Relaxed crystal structures

W3B4 (Immm), relaxed in r2SCAN:
{"group": "Immm", "cell": {"a": 3.162, "b": 13.918, "c": 3.066}, "sites": [["W", "2c", 0.5, 0.5, 0], ["W", "4g", 0, 0.183, 0], ["B", "4g", 0, 0.3639, 0], ["B", "4h", 0, 0.4355, 0.5]]}

W3B4 (P-4m2), relaxed in r2SCAN:
{"group": "P-4m2", "cell": {"a": 3.143, "c": 6.853}, "sites": [["W", "1a", 0, 0, 0], ["W", "2g", 0, 0.5, 0.3624], ["B", "2g", 0, 0.5, 0.7201], ["B", "2f", 0.5, 0.5, 0.1283]]}

WB (P63/mmc), relaxed in r2SCAN:
{"group": "P6_3/mmc", "cell": {"a": 3.299, "c": 4.693}, "sites": [["W", "2c", "1/3", "2/3", 0.25], ["B", "2a", 0, 0, 0]]}

ReB (P63/mmc), relaxed in r2SCAN:
{"group": "P6_3/mmc", "cell": {"a": 2.94, "c": 5.599}, "sites": [["Re", "2c", "1/3", "2/3", 0.25], ["B", "2a", 0, 0, 0]]}

W3B2 (Cmmm), relaxed in PBEsol:
{"group": "Cmmm", "cell": {"a": 3.089, "b": 11.688, "c": 3.149}, "sites": [["W", "2a", 0, 0, 0], ["W", "4j", 0, 0.3558, 0.5], ["B", "4i", 0, 0.2059, 0]]}

W3B5 (P-62m), relaxed in r2SCAN:
{"group": "P-62m", "cell": {"a": 5.286, "c": 3.08}, "sites": [["W", "3f", 0.6754, 0, 0], ["B", "3g", 0.3314, 0, 0.5], ["B", "2d", "1/3", "2/3", 0.5]]}

W3B4 (Cmmm), relaxed in PBEsol:
{"group": "Cmmm", "cell": {"a": 5.161, "b": 8.936, "c": 3.081}, "sites": [["W", "2b", 0.5, 0, 0], ["W", "4i", 0, 0.1655, 0], ["B", "8q", 0.3283, 0.1608, 0.5]]}

WB (Cmcm), relaxed in PBEsol:
{"group": "Cmcm", "cell": {"a": 3.14, "b": 10.511, "c": 5.023}, "sites": [["W", "4c", 0, 0.2274, 0.25], ["W", "4c", 0, 0.9481, 0.25], ["B", "8f", 0, 0.5926, 0.0712]]}

WB (Cmcm), relaxed in r2SCAN:
{"group": "Cmcm", "cell": {"a": 3.15, "b": 10.533, "c": 5.037}, "sites": [["W", "4c", 0, 0.2273, 0.25], ["W", "4c", 0, 0.9481, 0.25], ["B", "8f", 0, 0.5922, 0.0716]]}

W3B2 (Immm), relaxed in PBEsol:
{"group": "Immm", "cell": {"a": 3.11, "b": 4.905, "c": 7.57}, "sites": [["W", "2a", 0, 0, 0], ["W", "4j", 0.5, 0, 0.3011], ["B", "4h", 0, 0.1766, 0.5]]}

W3B2 (C2/m), relaxed in r2SCAN:
{"group": "I2/m", "cell": {"a": 4.97, "b": 3.119, "c": 7.629, "beta": 97.22}, "sites": [["W", "2a", 0, 0, 0], ["W", "4i", 0.5129, 0, 0.1979], ["B", "4i", 0.8225, 0, 0.4788]]}

W3B5 (R32), relaxed in r2SCAN:
{"group": "R32", "cell": {"a": 5.29, "c": 9.216}, "sites": [["W", "9e", 0.665, 0, 0.5], ["B", "9d", 0.3237, 0, 0], ["B", "6c", 0, 0, 0.3301]]}

W4B3 (Imm2), relaxed in PBEsol:
{"group": "Imm2", "cell": {"a": 3.117, "b": 6.086, "c": 8.359}, "sites": [["W", "2a", 0, 0, 0.1401], ["W", "2b", 0, 0.5, 0.14], ["W", "4d", 0, 0.2422, 0.8498], ["B", "2a", 0, 0, 0.4276], ["B", "4d", 0, 0.2542, 0.5559]]}
